Relaxed structures: Co2AuSe4

One point defect at a time was put into Co2AuSe4: Co vacancy; Au vacancy; B interstitial. The perfect cell has 28 atoms. Its lattice was held, and the atoms relaxed.

Co2AuSe4 (I41/amd), relaxed in r2SCAN:
{"group": "I4_1/amd", "origin": 2, "cell": {"a": 7.206, "c": 10.191}, "sites": [["Au", "4a", 0, 0.25, 0.875], ["Co", "8d", 0, 0, 0.5], ["Se", "16h", 0, 0.0345, 0.267]]}

Co2AuSe4 (I41/amd), relaxed in r2SCAN+rVV10:
{"group": "I4_1/amd", "origin": 2, "cell": {"a": 7.174, "c": 10.146}, "sites": [["Au", "4a", 0, 0.25, 0.875], ["Co", "8d", 0, 0, 0.5], ["Se", "16h", 0, 0.0341, 0.2669]]}

A neutral Co vacancy in Co2AuSe4 (I41/amd), 28-atom cell, relaxed in r2SCAN:
{"group": "P2/m", "cell": {"a": 7.206, "b": 7.206, "c": 10.191, "beta": 90.0}, "sites": [["Au", "2m", 0.2552, 0, 0.8737], ["Au", "2n", 0.2487, 0.5, 0.6192], ["Co", "1b", 0, 0.5, 0], ["Co", "1c", 0, 0, 0.5], ["Co", "1e", 0.5, 0.5, 0], ["Co", "4o", 0.2499, 0.2483, 0.2504], ["Se", "2m", 0.0331, 0, 0.2656], ["Se", "2m", 0.4602, 0, 0.2603], ["Se", "2n", 0.0342, 0.5, 0.2311], ["Se", "2n", 0.4671, 0.5, 0.2331], ["Se", "4o", 0.2444, 0.2176, 0.479], ["Se", "4o", 0.25, 0.2858, 0.0159]]}

A neutral Co vacancy in Co2AuSe4 (I41/amd), 28-atom cell, relaxed in PBEsol:
{"group": "P2/m", "cell": {"a": 7.134, "b": 7.134, "c": 10.088, "beta": 90.0}, "sites": [["Au", "2m", 0.2486, 0, 0.8752], ["Au", "2n", 0.2441, 0.5, 0.6207], ["Co", "1b", 0, 0.5, 0], ["Co", "1c", 0, 0, 0.5], ["Co", "1e", 0.5, 0.5, 0], ["Co", "4o", 0.2559, 0.2476, 0.2523], ["Se", "2m", 0.0388, 0, 0.2673], ["Se", "2m", 0.4677, 0, 0.2639], ["Se", "2n", 0.0401, 0.5, 0.2313], ["Se", "2n", 0.4695, 0.5, 0.2329], ["Se", "4o", 0.248, 0.2149, 0.4815], ["Se", "4o", 0.2502, 0.2863, 0.0182]]}

A neutral Co vacancy in Co2AuSe4 (I41/amd), 28-atom cell, relaxed in r2SCAN+rVV10:
{"group": "P2/m", "cell": {"a": 7.174, "b": 7.174, "c": 10.146, "beta": 90.0}, "sites": [["Au", "2m", 0.2535, 0, 0.874], ["Au", "2n", 0.2477, 0.5, 0.6194], ["Co", "1b", 0, 0.5, 0], ["Co", "1c", 0, 0, 0.5], ["Co", "1e", 0.5, 0.5, 0], ["Co", "4o", 0.2514, 0.2481, 0.2509], ["Se", "2m", 0.034, 0, 0.2657], ["Se", "2m", 0.4629, 0, 0.2618], ["Se", "2n", 0.0349, 0.5, 0.2316], ["Se", "2n", 0.4682, 0.5, 0.2333], ["Se", "4o", 0.2463, 0.2168, 0.4802], ["Se", "4o", 0.2501, 0.2852, 0.0162]]}

A neutral Au vacancy in Co2AuSe4 (I41/amd), 28-atom cell, relaxed in r2SCAN:
{"group": "P-4m2", "cell": {"a": 7.206, "c": 10.191}, "sites": [["Au", "1c", 0.5, 0.5, 0.5], ["Au", "2g", 0, 0.5, 0.75], ["Co", "4j", 0, 0.2509, 0.3721], ["Co", "4k", 0.2448, 0.5, 0.1248], ["Se", "4j", 0, 0.2156, 0.6078], ["Se", "4j", 0, 0.2788, 0.1374], ["Se", "4k", 0.2146, 0.5, 0.3557], ["Se", "4k", 0.2842, 0.5, 0.8918]]}

A neutral Au vacancy in Co2AuSe4 (I41/amd), 28-atom cell, relaxed in PBEsol:
{"group": "P-4m2", "cell": {"a": 7.134, "c": 10.088}, "sites": [["Au", "1c", 0.5, 0.5, 0.5], ["Au", "2g", 0, 0.5, 0.7498], ["Co", "4j", 0, 0.2508, 0.372], ["Co", "4k", 0.2451, 0.5, 0.1247], ["Se", "4j", 0, 0.2147, 0.6067], ["Se", "4j", 0, 0.2792, 0.1376], ["Se", "4k", 0.2135, 0.5, 0.355], ["Se", "4k", 0.2858, 0.5, 0.8921]]}

A neutral Au vacancy in Co2AuSe4 (I41/amd), 28-atom cell, relaxed in r2SCAN+rVV10:
{"group": "P-4m2", "cell": {"a": 7.174, "c": 10.146}, "sites": [["Au", "1c", 0.5, 0.5, 0.5], ["Au", "2g", 0, 0.5, 0.7498], ["Co", "4j", 0, 0.2506, 0.3717], ["Co", "4k", 0.2445, 0.5, 0.1244], ["Se", "4j", 0, 0.2161, 0.6077], ["Se", "4j", 0, 0.2764, 0.1359], ["Se", "4k", 0.2148, 0.5, 0.3554], ["Se", "4k", 0.2842, 0.5, 0.8914]]}

A neutral B interstitial in Co2AuSe4 (I41/amd), 28-atom cell, relaxed in r2SCAN:
29
Lattice="-5.0955 -5.0955 0 -5.0955 5.0955 0 0 0 -10.191" pbc="T T T"
Au -5.123 0.018 -10.157
Se -6.207 -3.964 -9.067
Se -9.121 -1.055 -9.069
Co -3.834 -3.785 -8.908
Co -1.284 -1.239 -8.879
Se -3.642 -1.412 -8.741
Se -6.551 1.495 -8.721
Au -2.63 2.539 -7.647
Se -8.71 1.47 -6.568
Se -6.149 -1.039 -6.456
Se -6.513 3.662 -6.514
Co -3.794 -1.27 -6.372
Co -6.375 1.265 -6.339
Se -4.01 1.117 -6.156
Au -5.094 -4.918 -5.108
Co -5.589 -2.178 -4.643
Se -3.795 -1.062 -4.004
Se -6.272 1.027 -3.937
Co -3.879 1.267 -3.763
Se -8.786 -1.396 -3.622
B -6.71 -0.99 -3.516
Se -1.549 1.246 -3.544
Au -7.621 2.538 -2.458
Se -6.602 -1.382 -1.435
Se -3.716 1.496 -1.393
Co -1.332 1.316 -1.231
Co -3.875 3.871 -1.239
Se -4.043 -3.959 -1.068
Se -1.143 -1.049 -1.037

A neutral B interstitial in Co2AuSe4 (I41/amd), 28-atom cell, relaxed in PBEsol (doubtful: a reported test of magnetic order or of stability may not show what is said of it):
29
Lattice="-5.0442 -5.0442 0 -5.0442 5.0442 0 0 0 -10.0884" pbc="T T T"
Au -5.081 0.029 -10.053
Se -6.145 -3.928 -8.981
Se -9.043 -1.034 -8.987
Co -3.804 -3.74 -8.811
Co -1.277 -1.221 -8.789
Se -3.607 -1.397 -8.645
Se -6.502 1.494 -8.622
Au -2.613 2.512 -7.574
Se -3.585 -3.575 -6.497
Se -6.458 3.621 -6.453
Se -6.091 -1.014 -6.405
Co -3.767 -1.248 -6.298
Co -6.32 1.259 -6.266
Se -3.984 1.109 -6.083
Au -5.039 -4.904 -5.047
Co -5.498 -2.188 -4.626
Se -3.738 -1.037 -3.96
Se -6.193 1.007 -3.908
Co -3.841 1.262 -3.722
Se -3.646 3.645 -3.577
B -6.61 -1.009 -3.507
Se -1.534 1.25 -3.504
Au -7.534 2.5 -2.438
Se -6.539 -1.38 -1.421
Se -3.674 1.493 -1.38
Co -1.319 1.309 -1.218
Co -3.834 3.834 -1.226
Se -4.008 -3.923 -1.047
Se -1.125 -1.031 -1.021

A neutral B interstitial in Co2AuSe4 (I41/amd), 28-atom cell, relaxed in r2SCAN+rVV10:
29
Lattice="-5.073 -5.073 0 -5.073 5.073 0 0 0 -10.1461" pbc="T T T"
Au -5.104 0.016 -10.112
Se -6.181 -3.944 -9.023
Se -9.078 -1.05 -9.027
Co -3.817 -3.767 -8.867
Co -1.277 -1.232 -8.838
Se -3.627 -1.402 -8.704
Se -6.521 1.49 -8.684
Au -2.617 2.529 -7.608
Se -8.674 1.466 -6.536
Se -6.482 3.649 -6.483
Se -6.124 -1.029 -6.433
Co -3.778 -1.26 -6.343
Co -6.346 1.265 -6.309
Se -3.991 1.117 -6.129
Au -5.07 -4.902 -5.085
Co -5.559 -2.182 -4.634
Se -3.776 -1.057 -3.983
Se -6.245 1.025 -3.921
Co -3.865 1.263 -3.746
Se -8.75 -1.394 -3.61
B -6.676 -0.991 -3.507
Se -1.544 1.236 -3.526
Au -7.587 2.526 -2.448
Se -6.57 -1.379 -1.429
Se -3.703 1.489 -1.383
Co -1.327 1.31 -1.224
Co -3.858 3.853 -1.234
Se -4.024 -3.941 -1.064
Se -1.14 -1.047 -1.033
